Relaxed point defects in Si3N8Ge3 (P-6)

Each is one defect in a periodic cell, named by the atoms that it adds and removes. Nearby atoms may have rearranged, and its site needn't be the most stable one. Unless it was free, the lattice is the bulk crystal's, which may come from another functional.

One interstitial N atom (Ge18N49Si18, charge -1), loosely relaxed in r2SCAN:
85
Lattice="3.9102 -6.7727 5.9804 -7.8205 0 5.9804 -3.9102 -6.7727 -5.9804" pbc="T T T"
N -2.842 -4.347 -1.572
Ge -4.184 -9.48 -1.528
N -2.424 -8.876 -1.519
N -6.528 -7.068 -1.519
Ge -1.461 -5.604 -1.516
Ge -6.127 -5.249 -1.475
Si -3.593 -3.932 -0.055
N -1.299 -11.553 -0.029
N -0.047 -9.029 -0.036
N -5.009 -8.859 -0.027
Si -1.656 -8.395 -0.028
Si -6.5 -8.004 -0.04
N -9.38 -6.677 -0.004
N -1.608 -6.678 -0.027
N -5.044 -4.874 -0.045
N -1.122 -2.023 -0.015
N -6.481 -7.133 1.447
N -2.738 -4.31 1.419
Ge -2.244 -11.992 1.481
Ge -4.179 -9.469 1.48
N -2.427 -8.851 1.479
Ge -9.343 -5.642 1.511
Ge -1.413 -5.622 1.451
Ge -0.278 -2.694 1.464
N -3.938 -11.287 1.572
Ge -5.596 -5.509 1.564
N 0.021 -4.497 1.65
N -8.107 -4.358 1.96
N -6.83 -4.567 2.47
Si 0.226 -10.718 2.947
N -1.305 -11.533 2.986
Si -7.588 -10.766 2.95
N -7.868 -9.065 2.957
N -0.035 -9.008 2.953
N -5.06 -8.926 2.985
Si -9.469 -8.415 2.971
Si -1.643 -8.374 2.964
Si -6.521 -7.993 2.974
Si 1.295 -7.897 2.963
N -9.403 -6.697 2.992
N -1.542 -6.655 2.964
Si -3.516 -4.018 2.98
N -3.955 -2.321 2.955
N -1.129 -2.076 2.963
Si -5.56 -1.653 2.963
Si -2.614 -1.199 2.963
N -4.585 -5.332 3.085
Ge -6.198 -5.175 4.228
N -6.579 -7.037 4.421
Ge 1.687 -5.212 4.433
Ge -5.377 -12.41 4.483
N -6.796 -11.198 4.454
Ge -4.172 -9.467 4.484
N -2.419 -8.848 4.459
N 1.25 -7.014 4.471
Ge -1.431 -5.619 4.47
N -2.697 -4.264 4.514
Ge -8.113 -2.696 4.473
N -6.34 -2.08 4.462
N 0.015 -4.506 4.553
N -3.91 -11.29 4.667
N -7.891 -4.487 4.844
N -5.202 -4.776 5.833
Si -7.602 -10.736 5.942
N -5.074 -8.838 5.94
Si -6.538 -7.915 5.918
Si -3.676 -3.983 5.927
N -0.035 -9.018 5.951
Si -1.644 -8.382 5.955
Si 1.309 -7.924 5.957
N -1.545 -6.666 5.956
N -3.951 -2.276 5.953
Si -5.555 -1.634 5.956
N -6.837 -11.187 7.429
N -2.46 -8.784 7.429
N -6.546 -7.018 7.42
Ge -6.123 -5.196 7.36
N -2.892 -4.428 7.438
N -6.334 -2.085 7.45
Ge -4.233 -9.344 7.475
N 1.28 -7.04 7.464
Ge -1.482 -5.637 7.461
N -5.181 -4.817 8.905
N -5.01 -8.686 8.989
N -1.516 -6.687 8.962

One interstitial N atom (Ge18N49Si18, charge -3), loosely relaxed in r2SCAN:
85
Lattice="3.9102 -6.7727 5.9804 -7.8205 0 5.9804 -3.9102 -6.7727 -5.9804" pbc="T T T"
Ge -4.199 -9.428 -1.531
N -2.418 -8.834 -1.496
Ge -1.48 -5.648 -1.522
Ge -6.199 -5.208 -1.492
N -2.906 -4.444 -1.489
N -6.328 -7.037 -1.443
N -1.298 -11.483 0.01
N -5.005 -8.866 0.006
Si -1.66 -8.387 0.016
Si -6.457 -7.947 -0.002
N -9.444 -6.656 -0.029
N -1.549 -6.668 -0.009
N -5.244 -4.715 0.007
Si -3.68 -3.987 0.008
N -3.906 -2.265 0.001
N -1.125 -2.17 -0.029
N -0.048 -8.969 0.107
Ge -2.267 -11.996 1.488
N -3.973 -11.341 1.512
N 1.004 -11.17 1.542
Ge -4.21 -9.54 1.502
N -2.447 -8.844 1.509
N -6.509 -7.065 1.505
Ge -9.329 -5.623 1.46
Ge -1.435 -5.646 1.499
Ge -6.172 -5.244 1.492
N -7.855 -4.508 1.499
N -2.898 -4.52 1.468
N -0.015 -4.496 1.477
Ge -0.288 -2.66 1.525
N -1.335 -11.491 2.996
Si -7.433 -10.974 2.994
Si 0.209 -10.736 3.014
N -7.814 -9.095 2.989
N -0.026 -9.018 3.024
N -4.991 -8.827 3.002
Si -9.397 -8.46 2.98
Si -1.654 -8.402 3.007
Si -6.507 -8.008 2.997
Si 1.335 -7.941 2.998
N -9.355 -6.699 2.961
N -1.527 -6.675 3.016
N -5.2 -4.859 2.986
Si -3.651 -4.1 2.972
N -3.888 -2.448 2.959
N -1.208 -2.081 2.984
Si -5.417 -1.679 2.993
Si -2.834 -1.06 2.986
Ge -5.505 -12.473 4.347
N -3.99 -11.319 4.5
Ge -4.213 -9.513 4.506
N -2.425 -8.871 4.506
N -6.514 -7.07 4.498
N 1.361 -7.026 4.48
Ge -6.137 -5.256 4.496
Ge 1.686 -5.174 4.481
N -7.83 -4.536 4.463
N -2.895 -4.489 4.469
N -0.023 -4.495 4.49
Ge -8.053 -2.711 4.469
N -6.318 -2.071 4.455
N -6.675 -10.923 4.645
Ge -1.455 -5.64 4.55
Si -3.653 -3.904 5.938
N -3.945 -2.196 5.882
Si -7.582 -10.67 6.023
N -5 -8.803 6.011
Si -1.618 -8.404 5.992
Si 1.372 -7.956 5.964
Si -6.493 -7.939 6.008
N -1.541 -6.697 6.026
N -5.189 -4.744 5.975
Si -5.551 -1.59 5.958
N -2.762 -4.168 7.325
N 1.489 -7.056 7.408
Ge -4.145 -9.448 7.487
N -2.388 -8.851 7.503
N -6.481 -7.013 7.497
Ge -6.125 -5.169 7.494
N -6.325 -2.081 7.456
Ge -1.584 -5.721 7.627
N -5.059 -8.917 8.973
N -0.645 -6.952 8.985
N -2.868 -5.931 8.977
N -5.261 -4.602 8.978

One interstitial N atom (Ge18N49Si18, charge +2, atomic moments summing to 0.8 μB), loosely relaxed in r2SCAN:
85
Lattice="3.9102 -6.7727 5.9804 -7.8205 0 5.9804 -3.9102 -6.7727 -5.9804" pbc="T T T"
Ge -1.813 -5.821 -1.618
Ge -4.145 -9.507 -1.499
N -2.372 -8.953 -1.5
N -6.441 -7.056 -1.5
Ge -6.125 -5.233 -1.483
N -2.936 -4.408 -1.487
N -1.539 -6.699 -0.076
N -1.262 -11.55 -0.002
N -7.771 -9.049 -0.007
N -4.983 -8.886 -0.004
Si -1.603 -8.444 -0.026
Si -6.433 -7.972 -0.015
N -9.338 -6.713 -0.029
N -5.214 -4.747 0.031
Si -3.672 -3.947 0.027
N -1.089 -2.072 0.013
Ge -1.443 -5.644 1.432
N 0.015 -4.546 1.367
Ge -2.206 -11.998 1.492
N -3.889 -11.286 1.547
Ge -4.13 -9.472 1.494
N -2.382 -8.856 1.475
N -6.473 -7.082 1.499
Ge -9.475 -5.755 1.459
Ge -6.03 -5.311 1.536
N -2.823 -4.403 1.467
Ge -0.229 -2.737 1.48
N -7.883 -4.63 1.94
N -9.688 -6.855 2.893
N -1.534 -6.671 2.942
N -1.294 -11.524 2.999
Si -7.538 -10.769 2.983
Si 0.212 -10.705 2.982
N -7.811 -9.055 2.99
N -0.004 -9.012 2.982
N -5.005 -8.911 3.001
Si -9.454 -8.556 2.954
Si -1.616 -8.387 2.966
Si -6.459 -7.993 2.997
Si 1.334 -7.93 2.993
N -5.064 -4.833 2.982
Si -3.574 -3.961 2.98
N -3.867 -2.265 2.971
N -1.071 -2.123 2.976
Si -5.454 -1.614 2.964
Si -2.516 -1.182 2.98
N -8.301 -4.762 3.314
N -7.578 -4.332 4.367
Ge -5.358 -12.418 4.467
N -6.763 -11.211 4.482
Ge -4.13 -9.484 4.494
N -2.388 -8.857 4.466
N -6.471 -7.049 4.483
N 1.351 -7.045 4.488
Ge -1.439 -5.653 4.455
Ge -5.932 -5.279 4.501
Ge 1.708 -5.223 4.481
N 0.011 -4.543 4.453
N -2.814 -4.405 4.48
Ge -7.989 -2.463 4.509
N -6.226 -2.021 4.465
N -3.906 -11.304 4.716
Si -7.568 -10.743 5.959
N -7.809 -9.039 5.967
N 0.001 -9.023 5.979
N -5.009 -8.905 5.995
Si -1.605 -8.398 5.955
Si -6.472 -7.961 5.991
Si 1.345 -7.94 5.983
N -1.529 -6.682 5.963
N -5.1 -4.801 6.006
Si -3.586 -3.975 5.984
Si -5.456 -1.67 5.976
N -6.258 -2.235 7.41
N -6.787 -11.169 7.474
Ge -4.142 -9.39 7.504
N -2.373 -8.89 7.469
N -6.476 -7.048 7.47
N 1.355 -7.044 7.475
Ge -1.425 -5.629 7.451
Ge -6.108 -5.226 7.473
N -2.823 -4.418 7.479
N -1.48 -6.672 8.943
N -5.003 -8.835 8.989
N -5.169 -4.769 8.965

One interstitial N atom (Ge18N49Si18, charge -2, atomic moments summing to 0.7 μB), loosely relaxed in r2SCAN:
85
Lattice="3.9102 -6.7727 5.9804 -7.8205 0 5.9804 -3.9102 -6.7727 -5.9804" pbc="T T T"
Ge -4.2 -9.431 -1.524
N -2.421 -8.834 -1.493
Ge -1.477 -5.647 -1.524
Ge -6.185 -5.214 -1.483
N -2.897 -4.44 -1.482
N -6.37 -7.043 -1.435
N -9.424 -6.653 -0.057
N -1.298 -11.489 0.018
N -5.025 -8.898 0.016
Si -1.649 -8.386 0.01
Si -6.463 -7.956 0.009
N -1.542 -6.67 -0.012
N -5.236 -4.727 0.011
Si -3.678 -3.987 0.009
N -3.906 -2.267 0.008
N -1.116 -2.147 -0.022
N -0.04 -8.978 0.091
Ge -2.24 -11.998 1.498
N -3.941 -11.325 1.516
N 1.009 -11.176 1.548
Ge -4.182 -9.518 1.507
N -2.435 -8.84 1.508
N -6.507 -7.069 1.51
Ge -9.325 -5.629 1.451
Ge -1.438 -5.645 1.494
Ge -6.174 -5.245 1.492
N -7.856 -4.512 1.486
N -2.894 -4.511 1.47
N -0.02 -4.492 1.483
Ge -0.285 -2.658 1.527
N -1.318 -11.507 3.008
Si -7.48 -10.922 3.02
Si 0.22 -10.738 3.022
N -7.816 -9.088 3.004
N -0.02 -9.021 3.022
N -5.007 -8.857 3.002
Si -9.406 -8.447 2.982
Si -1.638 -8.399 3.005
Si -6.504 -8 3.003
Si 1.339 -7.941 3
N -9.353 -6.693 2.957
N -1.523 -6.676 3.008
N -5.209 -4.842 2.986
Si -3.653 -4.099 2.969
N -3.891 -2.442 2.973
N -1.199 -2.074 2.99
Si -5.424 -1.704 2.989
Si -2.816 -1.075 2.998
Ge -5.471 -12.439 4.329
N -3.974 -11.306 4.48
Ge -4.193 -9.495 4.505
N -2.419 -8.863 4.502
N -6.507 -7.07 4.499
N 1.357 -7.028 4.484
Ge -1.454 -5.641 4.534
Ge -6.148 -5.255 4.492
Ge 1.673 -5.177 4.495
N -7.834 -4.531 4.463
N -2.904 -4.5 4.468
N -0.03 -4.494 4.5
Ge -8.056 -2.708 4.473
N -6.318 -2.063 4.452
N -6.713 -10.989 4.65
Si -3.685 -3.936 5.919
N -3.941 -2.224 5.911
Si -7.586 -10.68 6.043
N -5.003 -8.82 6.009
Si -1.613 -8.407 5.99
Si 1.368 -7.955 5.968
Si -6.488 -7.939 6.009
N -1.528 -6.696 6.014
N -5.207 -4.755 5.977
Si -5.551 -1.592 5.96
N -2.788 -4.187 7.345
N 1.441 -7.054 7.422
Ge -4.149 -9.454 7.489
N -2.389 -8.851 7.499
N -6.48 -7.016 7.498
Ge -6.137 -5.175 7.501
N -6.324 -2.072 7.458
Ge -1.476 -5.737 7.601
N -2.894 -5.831 8.832
N -5.049 -8.905 8.976
N -0.707 -6.935 8.986
N -5.28 -4.606 8.99

One interstitial Si atom (Ge18N48Si19, charge +4), loosely relaxed in r2SCAN:
85
Lattice="3.9102 -6.7727 5.9804 -7.8205 0 5.9804 -3.9102 -6.7727 -5.9804" pbc="T T T"
Ge -4.166 -9.438 -1.476
N -2.383 -8.916 -1.49
N -6.544 -7.022 -1.489
Ge -1.475 -5.665 -1.475
Ge -6.084 -5.221 -1.475
N -2.808 -4.367 -1.488
N -1.274 -11.554 0.031
N -5.037 -8.87 0.013
Si -1.613 -8.419 0.006
Si -6.492 -7.939 0.006
N -1.537 -6.695 0.016
N -9.347 -6.649 0.029
N -5.159 -4.766 0.018
Si -3.631 -3.961 0.011
N -1.103 -2.119 0.033
Ge -2.221 -11.993 1.534
N -3.921 -11.301 1.536
Ge -4.161 -9.463 1.502
N -2.39 -8.885 1.503
N -6.507 -7.035 1.506
Ge -9.27 -5.619 1.537
Ge -1.447 -5.64 1.503
Ge -6.118 -5.214 1.505
N -7.824 -4.489 1.54
N 0.032 -4.521 1.538
N -2.837 -4.398 1.509
Ge -0.237 -2.705 1.535
Si -5.529 -1.701 2.95
N -1.246 -11.551 3.006
Si 0.27 -10.758 3.008
Si -7.482 -10.717 2.965
N -7.852 -9.064 3.003
N 0.031 -9.042 3.004
N -5.08 -8.949 2.993
Si -9.454 -8.399 3.007
Si -1.601 -8.412 2.98
Si -6.492 -7.958 2.982
Si 1.278 -7.9 2.964
N -9.366 -6.689 3.005
N -1.438 -6.693 2.993
N -5.218 -4.664 2.998
Si -3.644 -3.952 2.985
N -3.924 -2.222 3.008
N -1.112 -2.088 3.007
Si -2.55 -1.16 3.01
Ge -5.276 -12.381 4.54
N -6.847 -11.361 4.497
N -3.873 -11.271 4.47
Ge -4.134 -9.441 4.465
N -2.382 -8.858 4.469
N -6.486 -7.056 4.472
N 1.526 -7.04 4.499
Ge -1.475 -5.625 4.464
Ge -6.112 -5.248 4.471
Ge 1.653 -5.172 4.544
N -7.823 -4.545 4.472
N -0.01 -4.496 4.466
N -2.864 -4.402 4.474
Ge -8.111 -2.78 4.542
N -6.464 -1.849 4.482
Si -1.586 -8.396 5.945
Si -3.665 -3.942 5.95
Si -7.576 -10.754 6.025
N -7.821 -9.058 5.962
N 0.014 -9.021 5.968
N -5.025 -8.891 5.966
Si -6.487 -7.976 5.951
Si 1.362 -7.964 6.027
N -1.511 -6.674 5.963
N -5.189 -4.749 5.971
N -3.948 -2.243 5.952
Si -5.531 -1.584 6.027
Ge -4.111 -9.461 7.419
N -2.374 -8.859 7.435
N -6.505 -7.062 7.439
Ge -1.477 -5.592 7.413
Ge -6.131 -5.265 7.428
N -2.862 -4.383 7.437
N -6.744 -11.158 7.496
N 1.307 -7.038 7.496
N -6.302 -2.105 7.49
N -4.781 -8.475 8.977
N -1.99 -6.659 8.969
N -4.93 -5.209 8.989
Si -3.865 -6.823 9.461

One interstitial Si atom (Ge18N48Si19, charge +3, atomic moments summing to 0.6 μB), loosely relaxed in r2SCAN:
85
Lattice="3.9102 -6.7727 5.9804 -7.8205 0 5.9804 -3.9102 -6.7727 -5.9804" pbc="T T T"
Ge -4.161 -9.439 -1.482
N -2.383 -8.902 -1.495
N -6.526 -7.03 -1.494
Ge -1.478 -5.661 -1.482
Ge -6.089 -5.223 -1.482
N -2.823 -4.378 -1.495
N -1.268 -11.546 0.016
N -5.024 -8.867 0.011
Si -1.616 -8.412 0.005
Si -6.481 -7.941 0.005
N -9.355 -6.665 0.014
N -1.545 -6.689 0.013
N -5.163 -4.771 0.013
Si -3.637 -3.966 0.007
N -3.904 -2.258 -0.007
N -1.105 -2.107 0.016
Ge -2.217 -11.996 1.517
N -3.924 -11.31 1.533
Ge -4.159 -9.472 1.502
N -2.392 -8.887 1.5
N -6.503 -7.032 1.501
Ge -9.277 -5.622 1.518
Ge -1.446 -5.638 1.502
Ge -6.122 -5.21 1.503
N -7.83 -4.489 1.533
N 0.03 -4.516 1.53
N -2.837 -4.4 1.502
Ge -0.235 -2.697 1.517
N -1.251 -11.556 2.997
Si 0.265 -10.759 2.998
Si -7.487 -10.701 2.977
N -7.849 -9.042 2.994
N 0.02 -9.047 2.995
N -5.06 -8.923 2.991
Si -9.452 -8.393 2.997
Si -1.608 -8.412 2.982
Si -6.485 -7.95 2.982
Si 1.272 -7.903 2.977
N -9.375 -6.682 2.995
N -1.474 -6.691 2.992
N -5.201 -4.697 2.995
Si -3.639 -3.96 2.984
N -3.906 -2.232 2.998
N -1.1 -2.084 2.997
Si -5.518 -1.714 2.968
Si -2.544 -1.164 2.999
Ge -5.302 -12.37 4.537
N -3.875 -11.278 4.471
N -6.785 -11.238 4.493
Ge -4.141 -9.448 4.472
N -2.385 -8.864 4.474
N -6.485 -7.05 4.475
N 1.392 -7.034 4.495
Ge -1.47 -5.631 4.472
Ge -6.112 -5.239 4.475
Ge 1.649 -5.187 4.536
N -7.828 -4.549 4.471
N -0.014 -4.493 4.47
N -2.858 -4.404 4.476
Ge -8.079 -2.772 4.538
N -6.37 -2.004 4.484
Si -7.566 -10.735 6.005
N -7.825 -9.04 5.97
N -5.017 -8.872 5.974
Si -1.593 -8.404 5.955
Si -6.485 -7.964 5.959
Si 1.345 -7.959 6.005
N -1.534 -6.679 5.973
N -5.18 -4.758 5.974
Si -3.656 -3.947 5.957
N -3.925 -2.248 5.964
Si -5.519 -1.613 6.004
Ge -4.117 -9.451 7.436
N -2.369 -8.875 7.448
Ge -1.487 -5.607 7.434
Ge -6.124 -5.255 7.441
N -2.858 -4.379 7.45
N -6.748 -11.157 7.486
N -6.508 -7.056 7.451
N 1.311 -7.04 7.486
N -6.295 -2.109 7.482
N -4.802 -8.505 8.993
N -1.959 -6.676 8.989
N -4.961 -5.139 8.994
Si -3.878 -6.81 9.574

One interstitial Ge atom (Ge19N48Si18, charge +4), loosely relaxed in r2SCAN:
85
Lattice="3.9102 -6.7727 5.9804 -7.8205 0 5.9804 -3.9102 -6.7727 -5.9804" pbc="T T T"
Ge -4.181 -9.459 -1.482
N -2.418 -8.826 -1.492
N -6.477 -7.037 -1.494
Ge -6.117 -5.228 -1.541
N -2.86 -4.3 -1.516
Ge -1.73 -5.661 -1.35
N -9.455 -6.73 -0.075
N -5.068 -4.784 -0.1
N -1.29 -11.492 -0.015
N -7.821 -9.003 0.039
N -5.021 -8.836 0.042
Si -1.639 -8.421 0.02
Si -6.487 -7.938 -0.017
Si -3.608 -3.866 0.014
N -1.113 -2.174 -0.022
N -1.609 -6.695 0.069
Ge -9.564 -5.657 1.326
Ge -5.921 -5.094 1.397
N 0.01 -4.52 1.389
Ge -2.196 -12.001 1.476
N -3.897 -11.332 1.538
Ge -4.112 -9.527 1.48
N -2.381 -8.894 1.505
Ge -1.454 -5.611 1.546
N -7.824 -4.651 1.547
N -2.838 -4.369 1.495
Ge -0.256 -2.707 1.501
N -6.498 -6.972 1.608
N -1.244 -11.558 2.97
Si -7.548 -10.762 2.992
Si 0.208 -10.665 2.973
N -7.784 -9.021 2.995
N -0.011 -8.983 2.98
N -4.929 -8.942 2.997
Si -9.437 -8.526 2.995
Si -1.627 -8.377 2.993
Si -6.336 -8.091 2.999
Si 1.357 -7.941 2.995
N -9.374 -6.659 2.98
N -1.565 -6.659 3.014
Ge -7.657 -5.959 2.974
N -5.128 -4.719 2.991
Si -3.575 -3.901 3.004
N -3.901 -2.225 2.995
N -1.115 -2.117 2.993
Si -5.523 -1.666 2.984
Si -2.546 -1.162 2.977
Ge -5.374 -12.414 4.431
N -6.478 -6.989 4.395
N -7.802 -4.675 4.406
N -6.759 -11.175 4.482
Ge -4.097 -9.508 4.506
N -2.368 -8.889 4.488
N 1.388 -7.033 4.475
Ge -1.469 -5.626 4.512
Ge 1.676 -5.204 4.491
N -0.018 -4.503 4.487
N -2.846 -4.372 4.508
Ge -8.072 -2.73 4.466
N -6.287 -2.229 4.478
N -3.901 -11.322 4.612
Ge -5.907 -5.119 4.586
Si -7.606 -10.692 5.92
N -7.835 -8.988 5.933
N 0.007 -8.974 5.99
N -5.024 -8.88 5.96
Si -1.611 -8.391 5.972
Si -6.484 -7.949 6.002
Si 1.383 -7.933 5.967
N -1.593 -6.68 5.99
Si -3.569 -3.925 6.024
Si -5.542 -1.684 5.97
N -5.086 -4.757 6.088
N -6.82 -11.096 7.444
Ge -4.166 -9.461 7.47
N -2.378 -8.971 7.459
N -6.456 -7.038 7.475
N 1.402 -7.047 7.459
Ge -1.455 -5.655 7.478
Ge -6.125 -5.217 7.521
N -2.807 -4.379 7.506
N -6.315 -2.084 7.482
N -5.032 -8.932 8.962
N -1.592 -6.716 8.957
N -5.209 -4.686 8.99

One interstitial Ge atom (Ge19N48Si18, charge +2), relaxed in r2SCAN:
85
Lattice="3.9102 -6.7727 5.9804 -7.8205 0 5.9804 -3.9102 -6.7727 -5.9804" pbc="T T T"
Ge -4.171 -9.421 -1.495
N -2.385 -8.898 -1.499
N -6.517 -7.03 -1.499
Ge -1.486 -5.676 -1.496
Ge -6.071 -5.223 -1.495
N -2.829 -4.387 -1.499
N -1.251 -11.578 -0.02
N -5.018 -8.851 0.007
Si -1.613 -8.413 0.001
Si -6.479 -7.942 0.001
N -9.403 -6.671 -0.021
N -1.558 -6.693 0.007
N -5.154 -4.777 0.008
Si -3.638 -3.963 0.001
N -1.077 -2.065 -0.021
Ge -2.208 -11.996 1.497
N -3.905 -11.294 1.499
Ge -4.148 -9.468 1.493
N -2.384 -8.884 1.495
N -6.503 -7.039 1.496
Ge -9.284 -5.634 1.497
Ge -1.458 -5.631 1.494
Ge -6.124 -5.22 1.494
N -7.827 -4.517 1.497
N 0.001 -4.508 1.495
N -2.845 -4.395 1.495
Ge -0.238 -2.687 1.498
N -1.237 -11.563 2.981
Si -7.539 -10.713 2.973
Si 0.269 -10.743 2.986
N -7.829 -9.031 2.991
N 0.005 -9.036 2.991
N -5.032 -8.902 2.985
Si -9.44 -8.406 2.986
Si -1.607 -8.399 2.982
Si -6.471 -7.954 2.983
Si 1.316 -7.942 2.973
N -9.394 -6.692 2.979
N -1.509 -6.679 2.986
N -5.193 -4.737 2.987
Si -3.652 -3.965 2.982
N -3.907 -2.25 2.991
N -1.098 -2.063 2.98
Si -5.508 -1.661 2.972
Si -2.56 -1.167 2.986
Ge -5.236 -12.364 4.497
N -6.766 -11.238 4.476
N -3.837 -11.248 4.476
Ge -4.13 -9.43 4.478
N -2.38 -8.841 4.479
N -6.466 -7.064 4.48
N 1.38 -7.013 4.476
Ge -1.497 -5.633 4.478
Ge -6.102 -5.253 4.479
Ge 1.6 -5.128 4.496
N -7.822 -4.597 4.474
N -0.068 -4.473 4.475
N -2.883 -4.412 4.48
Ge -8.094 -2.828 4.496
N -6.354 -2.062 4.475
Si -7.552 -10.731 5.984
N -7.821 -9.037 5.968
N 0.006 -9.027 5.969
N -5.018 -8.889 5.978
Si -1.601 -8.395 5.97
Si -6.47 -7.962 5.971
Si 1.338 -7.946 5.984
N -1.521 -6.674 5.977
N -5.191 -4.751 5.978
Si -3.66 -3.961 5.971
N -3.916 -2.253 5.968
Si -5.517 -1.639 5.984
N -6.758 -11.17 7.471
Ge -4.137 -9.471 7.46
N -2.386 -8.859 7.464
N -6.48 -7.048 7.464
N 1.323 -7.04 7.471
Ge -1.462 -5.62 7.459
Ge -6.134 -5.226 7.461
N -2.865 -4.408 7.464
N -6.296 -2.105 7.47
N -4.944 -8.77 8.992
N -1.665 -6.668 8.993
N -5.126 -4.874 8.992
Ge -3.896 -6.779 10.16

One interstitial Ge atom (Ge19N48Si18, charge +3, atomic moments summing to 0.8 μB), loosely relaxed in r2SCAN:
85
Lattice="3.9102 -6.7727 5.9804 -7.8205 0 5.9804 -3.9102 -6.7727 -5.9804" pbc="T T T"
Ge -4.146 -9.496 -1.509
N -2.401 -8.827 -1.496
N -6.438 -7.049 -1.511
Ge -6.126 -5.232 -1.533
N -2.901 -4.293 -1.501
Ge -1.761 -5.641 -1.332
N -9.464 -6.719 -0.081
N -5.125 -4.732 -0.079
N -1.291 -11.492 -0.016
N -7.808 -8.998 0.011
N -5.004 -8.926 -0.007
Si -1.634 -8.416 0.023
Si -6.428 -7.977 -0.05
Si -3.648 -3.86 0.025
N -1.113 -2.169 -0.008
N -1.635 -6.691 0.075
Ge -9.587 -5.647 1.319
Ge -5.914 -5.238 1.411
N 0.015 -4.527 1.417
Ge -2.204 -11.996 1.475
N -3.902 -11.329 1.511
Ge -4.127 -9.522 1.483
N -2.388 -8.892 1.508
N -6.329 -7.068 1.468
Ge -1.461 -5.604 1.548
N -7.847 -4.646 1.49
N -2.86 -4.376 1.494
Ge -0.237 -2.71 1.496
N -1.265 -11.542 2.973
Si -7.545 -10.709 2.987
Si 0.191 -10.661 2.978
N -7.786 -8.966 2.992
N -0.016 -8.977 2.988
N -4.965 -8.95 2.995
Si -9.433 -8.474 2.992
Si -1.635 -8.375 2.996
Si -6.343 -7.998 2.997
Si 1.373 -7.957 3.006
N -1.576 -6.658 3.011
N -9.446 -6.618 2.986
Ge -7.725 -5.813 2.99
N -5.15 -4.727 2.996
Si -3.602 -3.909 3.005
N -3.898 -2.224 2.993
N -1.102 -2.132 2.983
Si -5.521 -1.652 2.984
Si -2.531 -1.17 2.97
Ge -5.386 -12.4 4.427
N -6.768 -11.154 4.48
Ge -4.117 -9.508 4.502
N -2.386 -8.873 4.491
N -6.309 -7.07 4.527
N 1.412 -7.045 4.48
Ge -1.47 -5.625 4.506
Ge 1.701 -5.218 4.48
N -7.841 -4.646 4.492
N 0.003 -4.535 4.451
N -2.856 -4.384 4.502
Ge -8.062 -2.726 4.486
N -6.291 -2.191 4.475
N -3.907 -11.325 4.558
Ge -5.912 -5.231 4.585
Si -7.613 -10.677 5.922
N -7.83 -8.976 5.956
N -5.022 -8.967 5.996
N -0.002 -8.961 5.995
Si -1.625 -8.382 5.978
Si -6.43 -7.98 6.035
Si 1.385 -7.936 5.974
N -1.595 -6.669 5.989
Si -3.588 -3.921 6.013
Si -5.525 -1.676 5.962
N -5.118 -4.718 6.072
N -6.847 -11.093 7.448
Ge -4.14 -9.497 7.484
N -2.385 -8.927 7.47
N -6.418 -7.049 7.499
N 1.409 -7.045 7.461
Ge -1.465 -5.639 7.476
Ge -6.113 -5.22 7.518
N -2.82 -4.366 7.499
N -6.303 -2.07 7.477
N -5.036 -8.976 8.972
N -1.584 -6.701 8.954
N -5.192 -4.677 8.984

N in place of one Si atom (Ge18N49Si17, charge +1), loosely relaxed in r2SCAN:
84
Lattice="3.9102 -6.7727 5.9804 -7.8205 0 5.9804 -3.9102 -6.7727 -5.9804" pbc="T T T"
N -6.49 -7.043 -1.497
Ge -1.455 -5.697 -1.503
Ge -6.158 -5.214 -1.496
N -2.869 -4.481 -1.481
Ge -4.099 -9.429 -1.443
N -2.274 -8.808 -1.316
N -1.299 -11.561 0.004
N -5.026 -8.859 -0.003
N -0.175 -8.936 0.007
N -1.543 -8.346 0.012
Si -6.488 -7.942 -0.003
N -1.454 -6.877 -0.003
N -9.394 -6.683 0.007
N -5.212 -4.751 -0.004
Si -3.666 -3.991 -0.002
N -3.903 -2.278 -0.01
N -1.094 -2.124 0.018
N -2.277 -8.789 1.307
Ge -4.096 -9.437 1.433
Ge -2.22 -12.016 1.504
N -3.893 -11.261 1.492
N -6.488 -7.032 1.484
Ge -1.454 -5.694 1.493
Ge -9.312 -5.611 1.48
Ge -6.153 -5.206 1.491
N -0.02 -4.553 1.458
N -7.849 -4.505 1.504
N -2.868 -4.48 1.479
Ge -0.23 -2.719 1.516
N -4.934 -8.819 2.943
Si -1.548 -8.383 2.95
N -1.298 -11.512 2.996
Si 0.251 -10.762 3.002
Si -7.564 -10.741 2.986
N -7.771 -9.026 3.004
N 0.029 -9.047 2.997
Si -9.36 -8.387 3.035
Si 1.373 -7.961 2.999
Si -6.426 -7.939 2.966
N -9.381 -6.68 2.969
N -1.505 -6.678 3.003
N -5.2 -4.757 2.983
Si -3.657 -3.99 2.981
N -3.901 -2.275 2.971
N -1.049 -2.082 3.024
Si -5.521 -1.63 2.983
Si -2.546 -1.191 3.002
N -2.393 -8.85 4.437
Ge -5.407 -12.398 4.497
N -3.944 -11.283 4.492
N -6.807 -11.15 4.507
Ge -4.161 -9.461 4.471
N 1.353 -7.056 4.491
N -6.481 -7.042 4.467
Ge -1.438 -5.602 4.488
Ge -6.125 -5.216 4.484
Ge 1.695 -5.236 4.482
N -7.842 -4.556 4.516
N 0.024 -4.479 4.461
N -2.868 -4.424 4.479
Ge -8.06 -2.722 4.495
N -6.301 -2.109 4.492
Si -7.647 -10.718 5.983
N -5.12 -8.921 5.961
Si -1.597 -8.395 5.953
Si 1.36 -7.97 5.987
Si -6.525 -7.903 5.973
N -1.49 -6.665 5.973
N -5.181 -4.771 5.981
Si -3.652 -3.97 5.979
N -3.914 -2.261 5.987
Si -5.525 -1.639 6.003
N -2.409 -8.842 7.447
N -6.812 -11.156 7.46
Ge -4.171 -9.457 7.457
N 1.347 -7.063 7.484
N -6.479 -7.048 7.485
Ge -1.447 -5.62 7.479
Ge -6.126 -5.219 7.475
N -2.864 -4.417 7.476
N -6.281 -2.124 7.537
N -5.002 -8.887 8.978
N -1.546 -6.671 8.976
N -5.194 -4.742 8.97
